Relaxed point defects in Sr2Sc2O5 (C2/m)

Each is one defect in a periodic cell, named by the atoms that it adds and removes. Nearby atoms may have rearranged, and its site needn't be the most stable one. Unless it was free, the lattice is the bulk crystal's, which may come from another functional.

Co in place of one Sc atom (CoO40Sc15Sr16, charge +1, atomic moments summing to 2.8 μB), loosely relaxed in r2SCAN:
72
Lattice="2.4216 8.2987 -5.5996 2.4216 -8.2987 -5.5996 -9.0639 0 -5.4594" pbc="T T T"
O -4.148 -0.001 -16.493
O -3.857 0 -13.448
Sr -1.387 -0.002 -12.831
Sc -4.722 -4.129 -11.997
Sc -4.721 4.128 -11.996
Co -4.638 -0.001 -11.891
O -4.61 -1.946 -11.712
O -4.61 1.945 -11.712
O 1.139 -0.001 -11.623
O -0.886 -2.107 -11.117
O -6.254 0 -11.128
O -0.888 2.106 -11.12
O -6.603 -4.09 -11.035
O -6.603 4.089 -11.035
O -3.017 -4.126 -10.834
O -2.889 -0.001 -10.776
O -3.016 4.125 -10.835
Sc -2.901 -6.224 -10.532
Sc -2.896 -2.05 -10.475
Sc 2.875 0 -10.456
Sc -2.897 2.049 -10.473
Sc -2.901 6.223 -10.534
Sr -6.056 -6.231 -9.379
Sr -6.05 -2.083 -9.403
Sr -0.381 0.002 -9.391
Sr -6.05 2.082 -9.403
Sr -6.055 6.23 -9.379
Sr -0.351 -4.05 -9.335
Sr -0.35 4.044 -9.336
O -3.664 -6.319 -8.725
O -3.706 -2.032 -8.693
O 1.991 -0.001 -8.722
O -3.706 2.032 -8.692
O -3.663 6.318 -8.727
O 2.136 -4.037 -8.525
O 2.136 4.038 -8.526
O -7 0 -8.375
O -6.203 -4.159 -8.11
O -6.203 4.157 -8.11
O -0.571 -6.09 -8.026
O -0.569 6.089 -8.028
O -0.549 -1.992 -7.905
O -0.55 1.992 -7.902
Sr 1.833 -6.126 -7.299
Sr -3.825 -4.141 -7.346
Sr 1.894 -1.956 -7.252
Sr 1.894 1.956 -7.254
Sr -3.825 4.141 -7.345
Sr 1.833 6.125 -7.297
Sr -3.617 -0.001 -7.248
Sc -7.233 -0.001 -6.383
Sc -1.32 -6.172 -6.239
Sc -1.319 6.17 -6.242
O -7.098 -2.094 -6.073
Sc -1.286 -2.034 -6.093
Sc -1.286 2.034 -6.09
O -7.097 2.093 -6.071
O -1.223 -4.116 -5.779
O -1.223 4.116 -5.777
O -1.323 -0.001 -5.654
O -3.337 -2.111 -5.581
O -3.34 2.11 -5.584
O -5.379 0 -5.463
O 0.458 -6.219 -5.155
O 0.457 6.218 -5.153
O 0.492 -2.017 -4.921
O 0.493 2.016 -4.921
Sc 0.536 -4.15 -4.701
Sc 0.536 4.149 -4.7
Sc 0.431 0 -4.323
Sr -2.965 0.001 -3.631
O -0.738 -0.001 -2.8

Cu in place of one Sc atom (CuO40Sc15Sr16, charge -2), relaxed in r2SCAN:
72
Lattice="2.4216 8.2987 -5.5996 2.4216 -8.2987 -5.5996 -9.0639 0 -5.4594" pbc="T T T"
O -3.781 -0.002 -13.595
Sr -1.578 -0.002 -12.713
Cu -4.985 -0.003 -12.119
Sc -4.646 -4.197 -11.762
O 1.073 0 -11.778
Sc -4.647 4.196 -11.764
O -4.627 -2.206 -11.423
O -4.628 2.205 -11.427
O -4.574 -6.258 -11.309
O -4.574 6.257 -11.31
O -0.888 -2.12 -11.115
O -0.887 2.118 -11.114
O -2.864 -4.182 -10.628
Sc 2.837 0 -10.588
O -2.865 4.181 -10.631
Sc -2.925 -2.007 -10.354
O -2.654 0 -10.38
Sc -2.926 2.007 -10.357
Sc -2.792 -6.224 -10.231
Sc -2.792 6.223 -10.233
Sr -0.336 -4.026 -9.446
Sr -6.089 -2.037 -9.391
Sr -0.339 0.001 -9.443
Sr -6.089 2.038 -9.392
Sr -0.335 4.025 -9.446
Sr -6.092 -6.248 -9.225
Sr -6.091 6.245 -9.226
O 2.036 0 -8.824
O 2.068 -4.048 -8.704
O 2.07 4.047 -8.703
O -3.75 -2.09 -8.577
O -3.751 2.09 -8.579
O -3.611 -6.223 -8.44
O -3.608 6.221 -8.441
O -0.527 -6.157 -8.224
O -0.522 6.156 -8.221
O -6.274 -4.078 -7.965
O -0.473 -2.028 -8.04
O -0.474 2.027 -8.039
O -6.275 4.077 -7.963
O -6.325 0.001 -7.948
Sr 1.874 -6.172 -7.394
Sr 1.877 6.172 -7.393
Sr 1.975 -1.979 -7.308
Sr -3.87 0 -7.293
Sr 1.975 1.977 -7.308
Sr -3.899 -4.09 -7.207
Sr -3.9 4.09 -7.207
Sc -1.44 -6.216 -6.475
Sc -1.44 6.215 -6.474
Sc -1.336 -2.066 -6.295
Sc -1.335 2.065 -6.294
Sc -7.072 0 -6.131
O -1.308 -4.144 -6.034
O -1.309 4.143 -6.034
O -1.276 -0.001 -5.924
O 2.4 -4.227 -5.61
O -3.306 -2.047 -5.586
O 2.34 0 -5.616
O -3.307 2.046 -5.588
O 2.4 4.227 -5.609
O 0.325 -6.242 -5.356
O 0.326 6.242 -5.356
O 0.393 -2.099 -5.122
O 0.393 2.098 -5.121
O -5.278 0 -5.025
Sc 0.444 -4.199 -4.889
Sc 0.444 4.198 -4.89
Sc 0.451 -0.001 -4.799
Sr -2.772 -0.001 -3.833
O -0.421 0 -3.037
O -0.005 0 -0.011

Cu in place of one Sc atom (CuO40Sc15Sr16), loosely relaxed in r2SCAN:
72
Lattice="2.4216 8.2987 -5.5996 2.4216 -8.2987 -5.5996 -9.0639 0 -5.4594" pbc="T T T"
O -4.159 0.003 -16.477
O -3.723 -0.001 -13.38
Sr -1.372 0.001 -12.788
Sc -4.705 -4.121 -11.908
Cu -4.851 0.006 -11.935
Sc -4.712 4.135 -11.931
O -4.654 -1.892 -11.65
O -4.656 1.906 -11.666
O -4.662 -6.196 -11.576
O 1.135 0.007 -11.622
O -4.664 6.21 -11.597
O -0.873 -2.139 -11.158
O -0.868 2.156 -11.151
O -6.622 -4.09 -11.084
O -6.567 0.008 -11.062
O -6.618 4.111 -11.068
O -2.99 -4.111 -10.799
O -2.997 4.125 -10.828
Sc 2.886 0.007 -10.475
Sc -2.891 6.223 -10.464
Sc -2.891 -6.214 -10.449
Sc -2.889 -1.978 -10.437
O -2.609 0.009 -10.447
Sc -2.888 1.999 -10.449
Sr -0.363 -4.057 -9.386
Sr -6.065 -2.076 -9.403
Sr -0.322 0.008 -9.386
Sr -6.065 2.101 -9.406
Sr -0.356 4.073 -9.382
Sr -6.076 -6.287 -9.295
Sr -6.076 6.286 -9.302
O -3.663 -6.257 -8.65
O -3.739 -2.099 -8.678
O 2.103 0.005 -8.701
O -3.736 2.126 -8.69
O -3.661 6.258 -8.662
O 2.033 -4.048 -8.611
O 2.051 4.066 -8.597
O -0.517 -6.148 -8.079
O -6.3 -4.164 -8.097
O -6.394 0.014 -8.141
O -6.299 4.176 -8.075
O -0.512 6.164 -8.077
O -0.545 -2.006 -7.962
O -0.539 2.018 -7.961
Sr -3.85 0.017 -7.384
Sr 1.87 -6.117 -7.319
Sr -3.864 -4.141 -7.304
Sr 1.884 -1.99 -7.276
Sr 1.884 1.999 -7.276
Sr -3.862 4.153 -7.294
Sr 1.868 6.14 -7.313
Sc -1.326 -6.175 -6.301
Sc -7.164 0.009 -6.331
Sc -1.328 6.19 -6.302
Sc -1.315 -2.037 -6.167
Sc -1.316 2.05 -6.17
O -1.226 -4.115 -5.875
O -1.233 4.128 -5.883
O -1.23 0.006 -5.709
O -3.334 -2.077 -5.574
O -3.338 2.084 -5.582
O -5.387 0.005 -5.27
O 0.44 -6.214 -5.197
O 0.434 6.227 -5.196
O 0.456 -2.052 -4.992
O 0.454 2.068 -4.997
Sc 0.503 4.167 -4.75
Sc 0.512 -4.154 -4.745
Sc 0.533 0.009 -4.586
Sr -2.806 0.006 -3.719
O -0.389 0.009 -2.863

Cu in place of one Sc atom (CuO40Sc15Sr16, charge +2), loosely relaxed in r2SCAN:
72
Lattice="2.4216 8.2987 -5.5996 2.4216 -8.2987 -5.5996 -9.0639 0 -5.4594" pbc="T T T"
O -4.1 -0.007 -16.351
O -4.224 1.23 -12.89
Sr -1.558 0.107 -12.773
Sc -4.635 -4.116 -11.741
O 1.136 -0.017 -11.697
Sc -4.579 4.185 -11.664
O -4.551 -6.196 -11.556
O -4.518 1.711 -11.54
O -4.534 6.181 -11.36
O -4.605 -1.941 -11.323
O -0.872 2.032 -11.215
O -6.629 -4.119 -11.064
O -0.84 -2.064 -11.087
Cu -4.705 -0.112 -11.092
O -6.575 -0.061 -11.011
O -6.512 4.042 -10.991
O -2.876 -4.136 -10.684
O -2.866 -0.031 -10.577
Sc 2.9 -0.039 -10.574
O -2.893 4.081 -10.496
Sc -2.815 -6.215 -10.337
Sc -2.777 -2.108 -10.255
Sc -2.768 6.241 -10.189
Sc -2.679 2.022 -9.996
Sr -6.097 -6.068 -9.453
Sr -0.267 -4.121 -9.513
Sr -0.244 -0.116 -9.463
Sr -0.346 4.104 -9.458
Sr -6.141 6.115 -9.418
Sr -6.11 -2.135 -9.211
Sr -6.405 2.088 -9.051
O 2.154 -4.191 -8.86
O 2.131 -0.101 -8.783
O -4.137 2.035 -8.684
O 1.987 4.015 -8.675
O -3.768 -6.233 -8.64
O -3.637 -2.127 -8.514
O -3.807 6.321 -8.504
O -1.296 1.955 -8.419
O -0.613 6.229 -8.277
O -0.555 -6.165 -8.178
O -0.42 -2.119 -8.078
O -6.319 -4.165 -7.878
O -6.361 -0.109 -7.915
O -6.316 4.272 -7.901
Sr 1.894 6.202 -7.568
Sr 1.857 -6.135 -7.396
Sr 1.97 -2.104 -7.335
Sr -3.906 -0.011 -7.276
Sr 2.266 1.901 -7.346
Sr -3.891 4.124 -7.33
Sr -3.876 -4.211 -7.192
Sc -1.378 6.225 -6.474
Sc -1.346 -6.237 -6.387
Sc -1.375 -2.103 -6.36
Sc -1.417 2.032 -6.436
O -1.281 4.121 -6.187
Sc -7.055 -0.031 -6.106
O -1.294 -4.17 -5.975
O -1.288 -0.026 -6.022
O -3.32 -2.124 -5.555
O -3.286 2.076 -5.615
O 0.458 2.03 -5.495
O 0.465 6.188 -5.461
O 0.434 -6.248 -5.279
O 0.356 -2.087 -5.107
O -5.278 0.002 -5.051
Sc 0.471 4.107 -5.071
Sc 0.443 -0.007 -4.895
Sc 0.413 -4.174 -4.846
Sr -2.765 0.057 -3.884
O -0.359 0.108 -3.115

Cu in place of one Sc atom (CuO40Sc15Sr16, charge -1, atomic moments summing to 1 μB), loosely relaxed in r2SCAN:
72
Lattice="2.4216 8.2987 -5.5996 2.4216 -8.2987 -5.5996 -9.0639 0 -5.4594" pbc="T T T"
O -4.191 0 -16.573
O -3.767 -0.001 -13.485
Sr -1.484 -0.001 -12.769
Cu -4.848 -0.001 -11.921
Sc -4.683 -4.129 -11.841
Sc -4.683 4.128 -11.842
O 1.113 -0.001 -11.669
O -4.641 -2.018 -11.557
O -4.641 2.017 -11.558
O -4.629 -6.219 -11.471
O -4.629 6.219 -11.472
O -0.882 -2.131 -11.145
O -0.882 2.131 -11.145
O -2.944 -4.14 -10.724
O -2.944 4.139 -10.725
Sc 2.871 0 -10.513
Sc -2.862 -6.212 -10.361
Sc -2.908 -1.998 -10.395
O -2.638 0 -10.421
Sc -2.908 1.997 -10.395
Sc -2.862 6.211 -10.361
Sr -0.354 -4.063 -9.417
Sr -6.09 -2.053 -9.384
Sr -0.332 0.001 -9.418
Sr -6.089 2.053 -9.385
Sr -0.354 4.062 -9.417
Sr -6.086 -6.28 -9.265
Sr -6.086 6.279 -9.265
O 2.043 -4.067 -8.65
O 2.078 -0.001 -8.738
O 2.044 4.066 -8.65
O -3.658 -6.234 -8.57
O -3.75 -2.105 -8.628
O -3.75 2.104 -8.628
O -3.658 6.233 -8.57
O -0.51 -6.17 -8.134
O -0.509 6.168 -8.133
O -6.298 -4.136 -8.026
O -0.513 -2.029 -8.019
O -6.293 0 -8.018
O -0.513 2.028 -8.018
O -6.298 4.135 -8.026
Sr 1.882 -6.163 -7.347
Sr -3.893 -4.133 -7.26
Sr 1.917 -1.998 -7.288
Sr -3.851 0 -7.331
Sr 1.917 1.997 -7.288
Sr -3.893 4.132 -7.26
Sr 1.883 6.161 -7.346
Sc -1.368 -6.202 -6.372
Sc -1.368 6.201 -6.372
Sc -1.34 -2.066 -6.253
Sc -1.34 2.065 -6.252
Sc -7.103 0 -6.235
O -1.274 -4.139 -5.957
O -1.273 4.138 -5.957
O -1.285 0 -5.853
O 2.418 -4.138 -5.614
O -3.331 -2.08 -5.575
O 2.388 0 -5.576
O -3.331 2.08 -5.575
O 2.418 4.137 -5.613
O 0.393 -6.228 -5.255
O 0.393 6.227 -5.254
O 0.397 -2.08 -5.082
O -5.338 0 -5.135
O 0.397 2.079 -5.081
Sc 0.47 -4.171 -4.813
Sc 0.47 4.17 -4.813
Sc 0.464 -0.001 -4.734
Sr -2.795 -0.001 -3.779
O -0.394 -0.001 -2.97

Cu in place of one Sc atom (CuO40Sc15Sr16, charge +1, atomic moments summing to 0.9 μB), loosely relaxed in r2SCAN:
72
Lattice="2.4216 8.2987 -5.5996 2.4216 -8.2987 -5.5996 -9.0639 0 -5.4594" pbc="T T T"
O -4.144 0 -16.508
O -3.815 0.002 -13.527
Sr -1.37 0.001 -12.905
Sc -4.754 -4.14 -12.038
Sc -4.749 4.138 -12.03
Cu -4.689 0 -11.847
O -4.651 -1.915 -11.715
O -4.65 1.915 -11.712
O 1.151 -0.001 -11.589
O -0.884 -2.114 -11.103
O -6.411 0 -11.109
O -0.884 2.111 -11.104
O -6.609 -4.087 -11.029
O -6.61 4.084 -11.035
O -3.045 -4.113 -10.874
O -2.831 -0.001 -10.876
O -3.041 4.113 -10.867
Sc -2.911 -6.21 -10.553
Sc -2.91 6.212 -10.551
Sc -2.899 -2.053 -10.514
Sc -2.898 2.05 -10.512
Sc 2.879 0 -10.413
Sr -6.056 -6.233 -9.365
Sr -6.047 -2.089 -9.415
Sr -0.388 0.001 -9.372
Sr -6.048 2.084 -9.415
Sr -6.056 6.237 -9.363
Sr -0.34 -4.05 -9.317
Sr -0.341 4.049 -9.321
O -3.64 -6.277 -8.738
O -3.687 -2.002 -8.725
O 1.951 0.001 -8.704
O -3.689 2 -8.725
O -3.641 6.28 -8.737
O 2.194 -4.048 -8.478
O 2.181 4.047 -8.489
O -6.969 -0.002 -8.385
O -6.182 -4.156 -8.115
O -6.182 4.155 -8.122
O -0.56 -6.097 -8.009
O -0.562 6.092 -8.007
O -0.557 -2.008 -7.89
O -0.559 2.009 -7.888
Sr -3.816 4.122 -7.352
Sr 1.824 -6.146 -7.282
Sr -3.815 -4.123 -7.35
Sr 1.824 6.139 -7.281
Sr 1.878 -1.95 -7.24
Sr -3.615 0 -7.235
Sr 1.878 1.953 -7.241
Sc -7.23 -0.001 -6.399
Sc -1.314 -6.179 -6.221
Sc -1.313 6.176 -6.218
O -7.105 -2.096 -6.094
Sc -1.286 -2.042 -6.077
Sc -1.286 2.043 -6.074
O -7.106 2.095 -6.098
O -1.223 -4.124 -5.756
O -1.321 0 -5.653
O -1.22 4.122 -5.745
O -3.346 -2.113 -5.582
O -3.347 2.115 -5.584
O -5.39 0 -5.454
O 0.459 -6.223 -5.127
O 0.461 6.222 -5.123
O 0.479 -2.03 -4.908
O 0.48 2.028 -4.904
Sc 0.543 -4.153 -4.684
Sc 0.549 4.151 -4.677
Sc 0.47 -0.001 -4.35
Sr -2.937 -0.002 -3.616
O -0.696 -0.003 -2.806
